Relaxed surfaces of Zr2O (Pbcn)

Miller indices refer to the conventional cell with roughly a = 5.2 Å, b = 6.6 Å, c = 5.6 Å. A slab's termination, or an adsorbate's site, needn't be the most stable one. Unless it was free, the lattice is the bulk crystal's, which may come from another functional.

A (110) slab (12 O and 24 Zr atoms), relaxed in r2SCAN:
36
Lattice="5.6073 0 0 0 8.3543 0 0 0 26.2046" pbc="T T F"
O 4.414 1.134 7.568
Zr 4.982 3.378 7.614
O 3.996 5.311 7.568
Zr 3.429 7.556 7.614
Zr 0.486 0.46 8.651
Zr 2.317 4.637 8.651
Zr 3.268 1.799 9.469
Zr 5.143 5.977 9.469
Zr 0.438 3.088 10.528
Zr 2.366 7.265 10.528
O 1.428 1 10.598
O 1.375 5.177 10.598
O 4.189 2.232 11.545
O 4.221 6.41 11.545
Zr 5.142 0.15 11.583
Zr 3.268 4.327 11.583
Zr 2.328 1.432 12.629
Zr 0.476 5.61 12.629
Zr 5.132 2.745 13.576
Zr 3.279 6.922 13.576
Zr 2.339 4.027 14.621
Zr 0.465 8.204 14.621
O 1.386 1.945 14.66
O 1.418 6.122 14.66
O 4.232 3.177 15.607
O 4.179 7.354 15.607
Zr 3.242 1.089 15.677
Zr 5.169 5.267 15.677
Zr 0.464 2.378 16.736
Zr 2.34 6.555 16.736
Zr 3.29 3.717 17.553
Zr 5.121 7.894 17.553
Zr 2.179 0.799 18.59
O 1.611 3.043 18.636
Zr 0.625 4.976 18.59
O 1.193 7.22 18.636

A (121) slab (20 O and 40 Zr atoms), relaxed in r2SCAN:
60
Lattice="7.6485 0 0 -0.5731 10.0453 0 0 0 27.4223" pbc="T T F"
O 6.025 9.26 7.774
Zr 0.445 0.407 8.534
O 2.747 0.219 8.624
O 0.733 2.693 8.602
Zr 4.041 5.443 8.628
Zr 6.166 2.923 8.735
Zr 1.936 8.044 8.72
Zr 6.49 7.56 8.927
Zr 4.436 9.988 8.915
Zr 2.96 2.481 9.04
Zr 0.997 4.912 9.025
O 4.536 3.748 9.995
O 2.479 6.277 9.994
Zr 2.592 0.081 11.042
Zr 0.559 2.596 11.025
Zr 6.13 5.092 11.016
Zr 4.072 7.586 10.983
O 6.335 7.344 11.208
O 4.282 9.854 11.2
Zr 5.053 2.056 11.439
Zr 0.94 7.09 11.432
Zr 6.569 9.638 11.407
Zr 3.014 4.608 11.472
O 1.036 0.884 12.485
O 6.624 3.382 12.479
Zr 2.609 2.198 13.507
Zr 0.534 4.678 13.504
Zr 6.108 7.203 13.507
Zr 4.085 9.718 13.477
O 2.811 4.449 13.72
O 0.727 6.956 13.702
Zr 7.101 1.687 13.945
Zr 5.078 4.201 13.915
Zr 3.004 6.726 13.918
Zr 0.929 9.207 13.915
O 3.075 0.475 14.937
O 4.562 8.022 14.943
Zr 4.617 1.766 16.015
Zr 2.598 4.314 15.99
Zr 0.524 6.797 15.951
Zr 6.133 9.348 15.983
O 6.904 1.55 16.223
O 4.851 4.06 16.214
Zr 1.519 1.278 16.381
Zr 7.114 3.818 16.439
Zr 5.056 6.312 16.406
Zr 2.979 8.809 16.398
O 1.059 5.127 17.428
O 6.65 7.656 17.427
Zr 2.541 6.492 18.397
Zr 0.578 8.923 18.383
Zr 6.75 1.416 18.507
Zr 4.696 3.845 18.495
Zr 1.602 3.36 18.702
Zr 5.02 8.481 18.687
O 1.363 1.14 18.798
Zr 7.145 5.961 18.794
O 2.805 8.711 18.82
Zr 3.665 0.952 18.888
O 5.161 2.144 19.648

A (010) slab (8 O and 16 Zr atoms), relaxed in r2SCAN:
24
Lattice="5.2018 0 0 0 5.6073 0 0 0 26.458" pbc="T T F"
Zr 1.44 0.37 7.66
Zr 3.762 2.434 7.66
O 2.601 4.205 7.653
O 0 1.402 9.082
Zr 1.269 3.262 9.122
Zr 3.933 5.149 9.122
Zr 1.32 0.464 10.795
Zr 3.882 2.34 10.795
O 0 4.205 10.79
O 2.601 1.402 12.428
Zr 1.287 3.275 12.4
Zr 3.915 5.136 12.4
O 2.601 4.205 14.03
Zr 1.287 0.471 14.058
Zr 3.915 2.332 14.058
O 0 1.402 15.668
Zr 1.32 3.267 15.663
Zr 3.882 5.143 15.663
Zr 1.269 0.459 17.336
Zr 3.933 2.345 17.336
O 0 4.205 17.376
O 2.601 1.402 18.805
Zr 1.44 3.174 18.798
Zr 3.762 5.237 18.798

A (102) slab (20 O and 40 Zr atoms), relaxed in r2SCAN:
60
Lattice="6.5373 0 0 0 11.8184 0 0 0 27.3399" pbc="T T F"
O 0.788 10.173 7.808
O 2.376 6.628 8.523
Zr 0.801 8.227 8.516
O 4.064 0.689 8.603
Zr 2.411 2.279 8.636
Zr 5.654 2.299 8.641
Zr 4.033 8.126 8.731
Zr 2.405 10.909 8.903
Zr 5.689 10.929 8.898
Zr 3.998 4.94 9.003
Zr 0.826 5.008 9.045
O 0.777 2.97 9.985
O 5.734 8.896 9.965
Zr 0.81 0.886 10.965
Zr 4.087 0.955 11.009
Zr 2.42 6.806 11.007
Zr 5.688 6.81 10.997
O 4.079 5.203 11.221
O 2.466 11.153 11.165
Zr 2.432 3.622 11.421
Zr 5.716 3.657 11.437
Zr 0.834 9.568 11.407
Zr 4.11 9.592 11.393
O 0.794 7.53 12.436
O 5.737 1.616 12.46
Zr 0.825 5.478 13.455
Zr 4.084 5.514 13.489
Zr 2.444 11.435 13.451
Zr 5.709 11.39 13.455
O 2.471 3.904 13.674
O 4.066 9.833 13.666
Zr 0.829 2.347 13.885
Zr 4.093 2.302 13.889
Zr 2.453 8.223 13.85
Zr 5.713 8.259 13.885
O 0.801 0.303 14.88
O 5.743 6.207 14.904
Zr 2.427 4.145 15.947
Zr 5.703 4.169 15.933
Zr 0.821 10.08 15.903
Zr 4.105 10.115 15.919
O 2.459 8.534 16.119
O 4.071 2.584 16.175
Zr 2.451 0.963 16.331
Zr 0.849 6.927 16.343
Zr 4.117 6.931 16.333
Zr 5.727 1.033 16.375
O 0.804 4.841 17.375
O 5.76 10.767 17.355
Zr 5.712 8.729 18.295
Zr 2.539 8.797 18.337
Zr 0.848 2.808 18.442
Zr 4.133 2.828 18.437
Zr 2.505 5.611 18.609
O 2.473 1.23 18.737
Zr 0.883 11.438 18.699
Zr 4.126 11.458 18.704
Zr 5.736 5.51 18.824
O 4.161 7.109 18.817
O 5.749 3.564 19.532

A (001) slab (8 O and 16 Zr atoms), relaxed in r2SCAN with the first 8 atoms held:
24
Lattice="5.2018 0 0 0 6.5373 0 0 0 25.2821" pbc="T T F"
Zr 1.318 2.444 11.242
Zr 1.283 5.712 11.242
O 2.601 0.808 12.175
O 0 4.077 12.175
Zr 3.884 2.444 13.107
Zr 3.918 5.712 13.107
Zr 1.283 0.825 14.046
Zr 1.318 4.094 14.046
Zr 3.853 2.492 7.582
Zr 3.95 5.761 7.582
Zr 1.314 0.864 8.48
Zr 1.287 4.133 8.48
O 5.179 2.475 9.341
O 2.624 5.743 9.341
Zr 3.927 0.823 10.314
Zr 3.875 4.092 10.314
O 5.2 2.479 14.998
O 2.603 5.747 14.998
Zr 3.906 0.846 15.975
Zr 3.897 4.115 15.975
Zr 1.305 2.433 16.823
Zr 1.296 5.702 16.823
O 2.379 0.812 17.514
O 0.222 4.081 17.514

A (100) slab (8 O and 16 Zr atoms), relaxed in r2SCAN:
24
Lattice="5.6073 0 0 0 6.5373 0 0 0 25.4035" pbc="T T F"
O 1.372 2.466 7.814
Zr 0.466 0.868 8.737
Zr 3.194 2.419 8.839
Zr 0.521 4.09 8.766
Zr 3.219 5.793 8.898
O 4.261 0.824 10.149
O 1.363 5.75 10.157
Zr 2.323 0.835 11.392
Zr 5.144 2.439 11.38
Zr 2.322 4.095 11.37
Zr 5.124 5.697 11.402
O 1.414 2.467 12.699
O 4.193 4.07 12.704
Zr 0.483 0.841 14.001
Zr 3.286 2.442 14.033
Zr 0.463 4.098 14.024
Zr 3.285 5.702 14.012
O 4.245 0.787 15.247
O 1.346 5.714 15.255
Zr 2.389 0.745 16.505
Zr 5.086 2.447 16.637
Zr 2.413 4.118 16.564
Zr 5.141 5.669 16.667
O 4.235 4.071 17.59

A (111) slab (16 O and 32 Zr atoms), relaxed in r2SCAN with the first 20 atoms held:
48
Lattice="7.6485 0 0 3.5377 7.5683 0 0 0 27.6028" pbc="T T F"
Zr 8.579 4.346 11.61
Zr 6.122 2.308 11.889
O 8.39 2.139 12.146
O 10.159 5.923 12.146
Zr 3.009 1.999 12.419
Zr 4.066 7.491 12.705
O 4.565 3.566 12.978
O 6.334 7.35 12.978
Zr 8.602 7.182 13.235
Zr 6.145 5.144 13.515
Zr 2.986 4.81 14.088
Zr 8.2 2.758 14.331
Zr 5.041 2.424 14.904
Zr 2.584 0.387 15.183
O 4.852 0.218 15.44
O 6.621 4.002 15.44
Zr 7.12 0.078 15.713
Zr 8.177 5.569 15.999
O 1.028 1.645 16.272
O 2.797 5.429 16.272
Zr 6.534 0.864 7.656
Zr 7.659 6.673 7.915
Zr 4.502 6.3 8.481
Zr 2.034 4.289 8.705
O 2.52 0.273 8.834
O 4.227 4.073 8.797
Zr 6.497 3.954 9.141
Zr 4.055 1.851 9.382
O 6.302 1.713 9.669
O 8.077 5.481 9.686
Zr 0.969 1.566 9.883
Zr 9.679 7.08 10.274
Zr 6.535 6.728 10.823
Zr 4.074 4.672 11.053
Zr 5.085 5.269 16.529
Zr 2.598 3.234 16.76
Zr 7.111 2.891 17.337
Zr 4.587 0.807 17.612
Zr 1.522 0.492 18.229
Zr 10.325 6.006 18.483
O 3.105 2.145 18.734
O 4.96 5.846 18.774
Zr 7.265 5.791 18.992
Zr 4.699 3.65 19.093
O 8.843 7.29 19.496
Zr 9.157 3.337 19.566
O 6.943 3.594 19.595
Zr 6.591 1.338 19.867

A (023) slab (28 O and 56 Zr atoms), relaxed in r2SCAN:
84
Lattice="5.2018 0 0 0 22.5918 0 0 0 24.7467" pbc="T T F"
O 5.196 1.433 7.608
Zr 3.963 3.148 7.621
Zr 1.463 5.32 7.622
Zr 1.42 10.958 7.629
O 2.607 12.728 7.608
Zr 3.84 14.444 7.621
Zr 1.138 16.616 7.622
Zr 1.181 22.254 7.629
O 2.624 7.078 7.651
Zr 3.767 8.861 7.652
O 5.179 18.373 7.651
Zr 4.035 20.157 7.652
O 0.059 4.237 9.032
O 0.011 9.901 9.049
O 2.542 15.533 9.032
O 2.59 21.196 9.049
Zr 3.897 0.46 9.108
Zr 1.356 2.336 9.131
Zr 3.965 6.088 9.094
Zr 1.284 8.033 9.129
Zr 3.905 11.755 9.108
Zr 1.245 13.632 9.131
Zr 3.838 17.384 9.094
Zr 1.317 19.329 9.129
Zr 1.364 5.174 10.739
Zr 1.237 16.47 10.739
O 2.606 1.401 10.765
Zr 3.932 3.268 10.752
O 2.634 7.064 10.757
Zr 3.925 8.941 10.754
Zr 1.323 10.81 10.774
O 5.197 12.696 10.765
Zr 3.87 14.564 10.752
O 5.169 18.36 10.757
Zr 3.878 20.236 10.754
Zr 1.277 22.106 10.774
Zr 3.922 6.107 12.346
Zr 3.881 17.403 12.346
Zr 3.897 0.433 12.372
Zr 1.305 2.35 12.375
O 0.024 4.223 12.364
Zr 1.321 7.972 12.401
O 2.625 9.856 12.382
Zr 3.905 11.729 12.372
Zr 1.296 13.646 12.375
O 2.576 15.519 12.364
Zr 1.28 19.268 12.401
O 5.177 21.152 12.382
O 2.596 1.383 13.982
Zr 3.924 3.269 13.973
Zr 1.324 5.139 13.993
O 0.033 7.015 13.989
Zr 3.965 8.905 14.007
Zr 1.331 10.811 13.995
O 0.005 12.679 13.982
Zr 3.878 14.565 13.973
Zr 1.277 16.435 13.993
O 2.568 18.311 13.989
Zr 3.838 20.201 14.007
Zr 1.27 22.107 13.995
Zr 3.845 0.448 15.616
Zr 1.304 2.324 15.638
Zr 3.885 6.046 15.618
Zr 3.957 11.743 15.616
Zr 1.297 13.62 15.638
Zr 3.918 17.342 15.618
O 2.612 4.179 15.697
Zr 1.364 7.991 15.653
O 2.66 9.843 15.715
O 5.191 15.475 15.697
Zr 1.237 19.287 15.653
O 5.143 21.139 15.715
O 0.006 1.351 17.138
Zr 4.021 3.121 17.118
Zr 1.166 5.218 17.095
O 0.023 7.002 17.096
Zr 4.064 8.76 17.125
Zr 1.362 10.931 17.125
O 2.595 12.647 17.138
Zr 3.782 14.417 17.118
Zr 1.435 16.514 17.095
O 2.578 18.298 17.096
Zr 3.739 20.055 17.125
Zr 1.239 22.227 17.125

A (101) slab (12 O and 24 Zr atoms), relaxed in r2SCAN:
36
Lattice="6.5373 0 0 0 7.6485 0 0 0 25.1974" pbc="T T F"
Zr 5.714 7.009 7.617
O 4.164 1.152 7.673
Zr 2.56 7.186 7.703
O 5.746 4.916 7.979
Zr 5.679 2.684 8.16
Zr 2.476 2.518 8.305
Zr 0.853 5.048 9.394
Zr 4.091 5.001 9.365
O 0.8 2.772 9.72
O 2.468 6.602 9.808
Zr 0.83 0.511 10.043
Zr 4.119 0.525 10.059
Zr 2.445 2.993 11.344
Zr 5.725 3.011 11.322
O 5.74 0.756 11.634
O 4.076 4.589 11.604
Zr 5.706 6.128 11.958
Zr 2.441 6.156 12.001
Zr 0.832 0.947 13.24
Zr 4.096 0.92 13.196
O 2.461 2.487 13.593
O 0.798 6.319 13.564
Zr 0.813 4.065 13.875
Zr 4.092 4.082 13.854
Zr 2.418 6.55 15.139
Zr 5.708 6.564 15.155
O 4.069 0.473 15.389
O 5.737 4.304 15.478
Zr 5.684 2.027 15.804
Zr 2.446 2.075 15.833
Zr 4.062 4.558 16.893
Zr 0.859 4.392 17.037
O 0.791 2.159 17.218
O 2.373 5.924 17.524
Zr 3.977 7.538 17.494
Zr 0.823 0.066 17.58

A (120) slab (16 O and 32 Zr atoms), relaxed in r2SCAN:
48
Lattice="5.6073 0 0 0 12.2869 0 0 0 26.0854" pbc="T T F"
O 3.786 11.567 7.612
Zr 2.353 10.362 8.339
Zr 3.384 1.132 8.392
Zr 2.446 4.264 8.393
Zr 3.225 7.332 8.385
O 4.218 3.107 8.877
O 1.453 6.138 8.885
Zr 5.073 11.188 9.425
Zr 5.157 5.072 9.529
Zr 0.536 2.085 9.587
Zr 0.56 8.086 9.638
O 4.232 7.031 10.291
O 1.345 10.09 10.281
Zr 3.277 2.905 10.983
Zr 2.369 5.934 11.037
Zr 3.283 8.99 10.999
Zr 2.315 12.09 10.962
O 4.211 10.974 11.612
O 1.408 1.778 11.665
Zr 5.13 0.646 12.284
Zr 0.467 3.768 12.336
Zr 5.142 6.823 12.34
Zr 0.475 9.874 12.372
O 4.214 2.621 13.03
O 1.41 5.724 13.056
Zr 2.338 1.522 13.745
Zr 3.27 4.577 13.749
Zr 3.279 10.758 13.713
Zr 2.327 7.699 13.802
O 4.211 6.568 14.42
O 1.408 9.658 14.473
Zr 5.172 2.412 15.048
Zr 0.473 5.441 15.103
Zr 5.118 8.542 15.123
Zr 0.48 11.643 15.086
O 1.429 1.314 15.794
O 4.149 10.542 15.804
Zr 3.364 0.259 16.448
Zr 3.34 6.26 16.498
Zr 2.354 3.274 16.556
Zr 2.269 9.444 16.661
O 4.257 2.207 17.2
O 1.415 5.239 17.208
Zr 0.421 1.014 17.7
Zr 5.25 4.082 17.692
Zr 0.581 7.213 17.694
Zr 5.156 10.271 17.746
O 0.983 9.065 18.473

A (021) slab (16 O and 32 Zr atoms), relaxed in r2SCAN:
48
Lattice="5.2018 0 0 0 12.9808 0 0 0 26.3108" pbc="T T F"
O 0.197 12.975 7.746
O 2.384 9.779 7.766
Zr 1.311 4.816 8.492
Zr 1.359 8.19 8.541
Zr 1.306 11.39 8.493
Zr 1.256 1.601 8.551
Zr 3.922 0.034 9.268
Zr 3.919 9.706 9.317
Zr 3.91 3.243 9.478
Zr 3.831 6.49 9.522
O 2.604 1.61 10.343
O 0.034 4.89 10.286
O 0.012 8.096 10.318
O 2.612 11.371 10.308
Zr 1.306 3.259 11.272
Zr 1.284 6.475 11.33
Zr 1.333 9.726 11.304
Zr 1.295 12.979 11.325
Zr 3.939 1.597 12.2
Zr 3.913 4.868 12.212
Zr 3.87 8.101 12.221
Zr 3.9 11.349 12.159
O 2.615 3.216 13.149
O 5.199 9.725 13.13
O 2.586 6.473 13.162
O 0.003 12.945 13.181
Zr 1.332 1.587 14.09
Zr 1.289 4.821 14.099
Zr 1.263 8.091 14.111
Zr 1.302 11.321 14.151
Zr 3.918 3.213 14.981
Zr 3.896 6.429 15.039
Zr 3.907 9.691 14.986
Zr 3.869 12.943 15.007
O 5.19 1.593 15.993
O 5.168 4.799 16.025
O 2.597 8.078 15.968
O 2.589 11.299 16.003
Zr 1.371 3.198 16.788
Zr 1.291 6.445 16.833
Zr 1.28 9.655 17.043
Zr 1.283 12.963 16.994
Zr 3.842 1.499 17.77
Zr 3.891 4.873 17.818
Zr 3.946 8.088 17.76
Zr 3.896 11.279 17.818
O 2.818 12.891 18.545
O 5.004 9.694 18.565

A (012) slab (16 O and 32 Zr atoms), relaxed in r2SCAN with the first 18 atoms held:
48
Lattice="5.2018 0 0 0 14.2262 0 0 0 25.0935" pbc="T T F"
Zr 3.918 0.162 10.727
Zr 1.283 2.048 10.94
O 0 3.919 11.152
Zr 3.884 5.787 11.365
Zr 1.283 7.645 11.59
O 2.601 9.514 11.803
Zr 3.884 11.384 12.015
Zr 1.318 13.27 12.228
O 2.601 0.915 12.44
Zr 3.918 2.783 12.653
Zr 1.318 4.641 12.878
O 0 6.51 13.091
Zr 3.918 8.38 13.304
Zr 1.283 10.266 13.516
O 0 12.137 13.728
Zr 3.884 14.005 13.942
Zr 1.283 1.637 14.166
O 2.601 3.505 14.38
Zr 4.001 0.431 7.638
Zr 1.157 2.47 7.882
O 5.193 4.251 8.087
Zr 4.051 6.058 8.278
Zr 1.159 8.15 8.486
O 5.165 9.925 8.712
Zr 3.978 11.748 8.834
O 2.616 1.297 9.148
Zr 1.328 13.663 9.087
Zr 3.855 3.15 9.419
Zr 1.338 5.067 9.62
O 2.589 6.934 9.776
Zr 3.871 8.783 10.031
Zr 1.327 10.618 10.305
O 0.011 12.491 10.498
Zr 3.885 5.345 14.562
Zr 1.348 7.274 14.838
O 2.64 9.11 15.102
Zr 3.939 11.007 15.236
Zr 1.297 12.857 15.463
O 5.171 0.467 15.71
Zr 3.901 2.372 15.997
Zr 1.233 4.302 16.078
O 0.015 6.099 16.151
Zr 4.057 7.862 16.381
Zr 1.346 10.024 16.636
O 2.588 11.731 16.851
Zr 3.796 13.494 17.029
Zr 1.344 1.336 17.23
O 2.363 3.095 17.337

A (121) slab (12 O and 24 Zr atoms), relaxed in r2SCAN:
36
Lattice="7.6485 0 0 -0.5731 10.0453 0 0 0 22.4318" pbc="T T F"
O 4.049 9.55 7.782
Zr 6.089 0.8 8.486
O 6.315 3.046 8.558
O 4.263 5.557 8.601
Zr -0.026 8.328 8.626
Zr 2.018 5.726 8.676
Zr 4.108 3.289 8.777
Zr 3.073 0.316 8.925
Zr 4.47 7.805 8.876
Zr 0.849 2.949 9.001
Zr 6.507 5.344 9.035
O 5.983 9.161 9.903
O 0.428 6.605 9.969
Zr 0.512 0.401 10.939
Zr 2.043 7.987 10.942
Zr 4.1 5.437 11.033
Zr 6.146 2.942 11.053
O 2.742 0.253 11.197
O 0.796 2.643 11.235
Zr 6.513 7.504 11.398
Zr 4.467 9.999 11.379
Zr 3.026 2.494 11.493
Zr 0.922 4.953 11.49
O 4.631 3.78 12.529
O 2.536 6.336 12.463
Zr 4.106 7.597 13.397
Zr 2.116 9.992 13.431
Zr 0.465 2.579 13.507
Zr 6.143 5.136 13.556
Zr 6.505 9.652 13.655
Zr 2.991 4.613 13.806
Zr 0.947 7.215 13.756
O 6.35 7.383 13.831
Zr 5.097 2.096 13.946
O 4.299 9.895 13.874
O 6.564 3.391 14.649

A (121) slab with H added as an adsorbate (1 H, 12 O and 24 Zr atoms), relaxed in r2SCAN with the first 23 atoms held:
37
Lattice="7.6485 0 0 -0.5731 10.0453 0 0 0 22.4318" pbc="T T F"
O 4.049 9.55 6.532
Zr 6.089 0.8 7.236
O 6.315 3.046 7.308
O 4.263 5.557 7.351
Zr 2.018 5.726 7.426
Zr -0.026 8.328 7.376
Zr 4.108 3.289 7.527
Zr 4.47 7.805 7.626
Zr 3.073 0.316 7.675
Zr 0.849 2.949 7.751
Zr 6.507 5.344 7.785
O 0.428 6.605 8.719
O 5.983 9.161 8.653
Zr 0.512 0.401 9.689
Zr 2.043 7.987 9.692
Zr 6.146 2.942 9.803
Zr 4.1 5.437 9.783
O 2.742 0.253 9.947
O 0.796 2.643 9.985
Zr 6.513 7.504 10.148
Zr 4.467 9.999 10.129
Zr 3.026 2.494 10.243
Zr 0.922 4.953 10.24
O 2.517 6.331 11.222
O 4.62 3.783 11.281
Zr 0.441 2.591 12.248
Zr 4.096 7.577 12.151
Zr 2.119 10.009 12.178
Zr 6.134 5.134 12.303
Zr 6.485 9.638 12.436
Zr 0.935 7.178 12.499
Zr 2.984 4.606 12.572
O 6.331 7.36 12.599
O 4.294 9.921 12.57
Zr 5.102 2.1 12.693
H 0.639 9.09 13.304
O 6.558 3.406 13.409

A (121) slab with H added as an adsorbate (1 H, 12 O and 24 Zr atoms), relaxed in r2SCAN with the first 23 atoms held:
37
Lattice="7.6485 0 0 -0.5731 10.0453 0 0 0 22.4318" pbc="T T F"
O 4.049 9.55 6.532
Zr 6.089 0.8 7.236
O 6.315 3.046 7.308
O 4.263 5.557 7.351
Zr 2.018 5.726 7.426
Zr -0.026 8.328 7.376
Zr 4.108 3.289 7.527
Zr 4.47 7.805 7.626
Zr 3.073 0.316 7.675
Zr 0.849 2.949 7.751
Zr 6.507 5.344 7.785
O 0.428 6.605 8.719
O 5.983 9.161 8.653
Zr 0.512 0.401 9.689
Zr 2.043 7.987 9.692
Zr 6.146 2.942 9.803
Zr 4.1 5.437 9.783
O 2.742 0.253 9.947
O 0.796 2.643 9.985
Zr 6.513 7.504 10.148
Zr 4.467 9.999 10.129
Zr 3.026 2.494 10.243
Zr 0.922 4.953 10.24
O 2.537 6.334 11.215
O 4.636 3.788 11.278
Zr 4.11 7.603 12.143
Zr 2.122 9.974 12.171
Zr 0.433 2.582 12.252
Zr 6.182 5.15 12.298
Zr 6.529 9.629 12.417
Zr 0.969 7.202 12.518
Zr 3.015 4.588 12.574
O 6.36 7.382 12.588
O 4.321 9.896 12.604
Zr 5.08 2.086 12.677
O 6.612 3.457 13.388
H 3.982 3.348 13.836

A (121) slab with H added as an adsorbate (1 H, 12 O and 24 Zr atoms), relaxed in r2SCAN with the first 23 atoms held:
37
Lattice="7.6485 0 0 -0.5731 10.0453 0 0 0 22.4318" pbc="T T F"
O 4.049 9.55 6.532
Zr 6.089 0.8 7.236
O 6.315 3.046 7.308
O 4.263 5.557 7.351
Zr 2.018 5.726 7.426
Zr -0.026 8.328 7.376
Zr 4.108 3.289 7.527
Zr 4.47 7.805 7.626
Zr 3.073 0.316 7.675
Zr 0.849 2.949 7.751
Zr 6.507 5.344 7.785
O 0.428 6.605 8.719
O 5.983 9.161 8.653
Zr 0.512 0.401 9.689
Zr 2.043 7.987 9.692
Zr 6.146 2.942 9.803
Zr 4.1 5.437 9.783
O 2.742 0.253 9.947
O 0.796 2.643 9.985
Zr 6.513 7.504 10.148
Zr 4.467 9.999 10.129
Zr 3.026 2.494 10.243
Zr 0.922 4.953 10.24
O 2.545 6.331 11.185
O 4.613 3.781 11.29
Zr 4.091 7.607 12.144
Zr 2.099 9.994 12.177
Zr 0.463 2.577 12.258
Zr 6.154 5.125 12.297
Zr 6.499 9.639 12.401
Zr 0.956 7.167 12.55
Zr 2.984 4.625 12.564
O 6.374 7.376 12.579
O 4.283 9.896 12.628
Zr 5.101 2.088 12.697
O 6.557 3.392 13.405
H 2.592 6.417 13.628
